Relaxed structures: Im-3m Na(110) on Fm-3m HoAs(100)

12 cells of Na(110) on 9 of HoAs(100), with [3-3-1] along [01-3]; the film is strained by +1.0% and −0.4% in the plane and −0.1% along its normal. The learned potential PET-MAD placed the film on the substrate, for up to three pairs of terminations. DFT then relaxed up to 6 Å on each side of the interface, with the rest of the substrate held and the rest of the film rigid, and the same atoms of each slab alone.

The interface (As36Ho36Na48), relaxed in r2SCAN+rVV10:
120
Lattice="4.0753 8.1507 0 -16.3013 4.0753 0 0 0 33.6" pbc="T T F"
As -0.001 0.005 6.561
As -12.227 4.081 6.561
As -8.152 4.081 6.561
As -4.076 4.081 6.561
As -0.001 4.081 6.561
As -12.227 8.156 6.561
As -8.152 8.156 6.561
As -4.076 8.156 6.561
As -0.001 8.156 6.561
Ho -6.116 2.044 6.705
Ho -2.04 2.044 6.705
Ho -14.266 6.12 6.705
Ho -10.191 6.119 6.705
Ho -6.116 6.119 6.705
Ho -2.04 6.12 6.705
Ho 2.035 6.119 6.705
Ho -10.191 10.195 6.705
Ho -6.116 10.195 6.705
Ho -0.001 0.004 9.507
As -6.115 2.042 9.537
As -2.04 2.041 9.537
Ho -12.227 4.079 9.507
Ho -8.151 4.079 9.507
Ho -4.076 4.079 9.507
Ho -0.001 4.079 9.507
As -14.266 6.117 9.537
As -10.191 6.117 9.537
As -6.115 6.117 9.537
As -2.04 6.117 9.537
As 2.035 6.117 9.537
Ho -12.227 8.154 9.507
Ho -8.151 8.154 9.507
Ho -4.076 8.154 9.507
Ho -0.001 8.155 9.507
As -10.191 10.192 9.537
As -6.115 10.192 9.537
Ho -6.116 2.038 12.395
Ho -2.04 2.043 12.363
As -12.223 4.072 12.389
As -8.152 4.074 12.398
As -4.081 4.077 12.382
As 0.001 4.083 12.365
Ho -14.26 6.116 12.365
Ho -10.188 6.115 12.394
Ho -6.114 6.112 12.398
Ho -2.041 6.116 12.382
Ho 2.039 6.115 12.375
As -12.221 8.158 12.378
As -8.151 8.154 12.4
As -4.079 8.155 12.402
As -0.003 8.152 12.373
Ho -10.186 10.188 12.39
Ho -6.114 10.19 12.402
As -12.222 12.223 12.361
Ho 0.003 0.035 15.085
Ho -12.244 4.101 15.134
Ho -8.149 4.075 15.146
Ho -4.042 4.06 15.125
Ho -0.003 4.065 15.099
Ho -8.159 8.149 15.149
Ho 0.032 8.141 15.105
Ho -12.266 8.154 15.118
Ho -4.066 8.127 15.153
As -2.027 2.033 15.313
As -14.278 6.122 15.314
As -10.204 6.125 15.433
As -6.1 6.091 15.45
As -2.011 6.111 15.399
As 2.049 6.124 15.426
As -6.101 2.028 15.499
As -10.212 10.19 15.519
As -6.126 10.196 15.516
Na -5.997 3.918 18.045
Na -9.994 4.691 18.113
Na -10.556 7.785 18.083
Na -8.421 10.383 18.114
Na -12.253 10.725 18.082
Na -1.739 2.295 18.161
Na 0.859 5.631 18.162
Na -14.013 5.938 18.174
Na -2.979 5.99 18.186
Na -6.814 7.036 18.222
Na -1.062 8.923 18.248
Na -4.593 9.777 18.189
Na -3.812 3.252 21.029
Na 1.68 7.982 20.977
Na -13.17 8.605 20.993
Na 0.307 2.253 21.134
Na -7.846 4.27 21.07
Na -11.87 5.248 21.092
Na -10.502 11.089 21.128
Na -1.039 5.61 21.172
Na -5.046 6.635 21.171
Na -9.089 7.665 21.163
Na -6.478 10.027 21.178
Na -2.499 9.014 21.255
Na -1.705 2.733 24.06
Na -5.78 3.752 24.06
Na -9.856 4.771 24.06
Na 1.012 5.11 24.06
Na -13.931 5.789 24.06
Na -3.064 6.129 24.06
Na -7.139 7.148 24.06
Na 3.729 7.487 24.06
Na -11.214 8.167 24.06
Na -0.347 8.506 24.06
Na -4.422 9.525 24.06
Na -8.497 10.544 24.06
Na 0.333 2.227 27.011
Na -3.743 3.246 27.011
Na -7.818 4.265 27.011
Na -11.893 5.284 27.011
Na -1.026 5.624 27.011
Na -5.101 6.642 27.011
Na -9.176 7.661 27.011
Na 1.691 8.001 27.011
Na -13.252 8.68 27.011
Na -2.384 9.02 27.011
Na -6.46 10.039 27.011
Na -10.535 11.057 27.011

The strained slab of Im-3m Na(110) alone (Na48), relaxed in r2SCAN+rVV10:
48
Lattice="4.0753 8.1507 0 -16.3013 4.0753 0 0 0 22.4" pbc="T T F"
Na -1.726 2.691 6.804
Na -5.797 3.73 6.806
Na -9.835 4.714 6.833
Na 0.98 5.086 6.81
Na -13.932 5.769 6.811
Na -3.059 6.074 6.812
Na -7.156 7.144 6.843
Na -11.2 8.111 6.817
Na -0.356 8.487 6.801
Na -4.393 9.452 6.849
Na -8.496 10.527 6.842
Na -12.523 11.512 6.809
Na 0.334 2.207 9.71
Na -3.749 3.227 9.701
Na -7.811 4.243 9.717
Na -11.885 5.266 9.705
Na -1.028 5.608 9.717
Na -5.099 6.624 9.711
Na -9.172 7.646 9.723
Na 1.699 7.979 9.699
Na -13.249 8.663 9.698
Na -2.378 8.998 9.718
Na -6.455 10.018 9.717
Na -10.527 11.034 9.72
Na -1.695 2.731 12.648
Na -5.77 3.749 12.648
Na -9.846 4.768 12.648
Na 1.022 5.108 12.648
Na -13.921 5.787 12.648
Na -3.054 6.127 12.648
Na -7.129 7.145 12.648
Na 3.739 7.485 12.648
Na -11.204 8.164 12.648
Na -0.337 8.504 12.648
Na -4.412 9.523 12.648
Na -8.487 10.542 12.648
Na 0.343 2.225 15.599
Na -3.733 3.244 15.599
Na -7.808 4.263 15.599
Na -11.883 5.282 15.599
Na -1.016 5.621 15.599
Na -5.091 6.64 15.599
Na -9.166 7.659 15.599
Na 1.701 7.999 15.599
Na -13.242 8.678 15.599
Na -2.374 9.017 15.599
Na -6.449 10.036 15.599
Na -10.525 11.055 15.599
